Relaxed point defects in MgHg2Cd2Te5 (C2)

Each is one defect in a periodic cell, named by the atoms that it adds and removes. Nearby atoms may have rearranged, and its site needn't be the most stable one. Unless it was free, the lattice is the bulk crystal's, which may come from another functional.

One Te vacancy (Cd12Hg12Mg6Te29), relaxed in r2SCAN:
59
Lattice="-0.0074 9.8179 -7.3286 0 19.6358 0 14.6076 0 0.0144" pbc="T T T"
Mg 0.029 9.839 -7.278
Mg 0.003 16.388 -7.309
Mg 14.509 22.986 -7.301
Mg 7.35 19.709 -7.231
Te 9.495 21.421 -6.859
Te 2.22 11.428 -6.598
Te 9.401 14.787 -6.56
Te 2.165 17.999 -6.578
Te 2.134 24.529 -6.576
Te 9.518 27.752 -6.554
Hg 11.838 13.496 -6.353
Hg 11.767 25.942 -6.005
Hg 4.457 9.788 -5.859
Hg 4.397 22.927 -5.869
Hg 4.393 16.381 -5.828
Hg 11.395 19.801 -5.711
Te 13.84 21.278 -5.164
Te 6.591 24.595 -5.155
Te 13.815 8.189 -5.147
Te 6.599 11.549 -5.1
Te 13.937 14.799 -5.074
Te 6.607 18.022 -5.12
Cd 8.762 22.843 -4.544
Cd 1.438 6.564 -4.394
Cd 8.504 9.62 -4.44
Cd 1.494 13.053 -4.415
Cd 1.415 19.657 -4.391
Cd 8.697 16.322 -4.185
Te 3.635 21.279 -3.664
Te 10.947 24.492 -3.676
Te 3.647 8.191 -3.642
Te 3.646 14.733 -3.63
Te 10.97 17.965 -3.617
Cd 5.837 6.525 -2.915
Hg 10.709 11.317 -2.91
Cd 5.822 19.633 -2.918
Cd 13.172 22.876 -2.939
Cd 13.351 9.584 -2.77
Cd 5.936 13.248 -2.827
Cd 13.16 16.337 -2.731
Te 0.702 4.951 -2.158
Te 0.684 11.511 -2.161
Te 8.015 21.319 -2.232
Te 8.01 8.202 -2.089
Te 8.275 14.55 -2.088
Te 0.724 18.055 -2.14
Hg 2.929 3.306 -1.474
Hg 10.272 6.535 -1.524
Hg 10.107 19.583 -1.464
Hg 2.928 9.856 -1.433
Hg 2.924 16.388 -1.412
Te 12.259 14.494 -0.857
Te 12.429 1.569 -0.73
Te 5.163 4.891 -0.696
Te 5.153 11.455 -0.73
Te 5.204 17.952 -0.719
Te 12.39 8.173 -0.579
Mg 7.388 16.264 -0.094
Mg 7.339 3.241 -0.022
